Relaxed crystal structures

AgInAl4Te8 (C2), relaxed in r2SCAN:
{"group": "C2", "cell": {"a": 8.772, "b": 11.892, "c": 8.776, "beta": 90.24}, "sites": [["Ag", "2a", 0, 0, 0], ["In", "2b", 0, 0.5062, 0.5], ["Al", "2a", 0, 0.5156, 0], ["Al", "2b", 0, 0.9904, 0.5], ["Al", "4c", 0.2394, 0.7536, 0.2462], ["Te", "4c", 0.0037, 0.3689, 0.2354], ["Te", "4c", 0.0136, 0.8654, 0.7409], ["Te", "4c", 0.2317, 0.1384, 0.4918], ["Te", "4c", 0.2438, 0.6388, 0.9939]]}
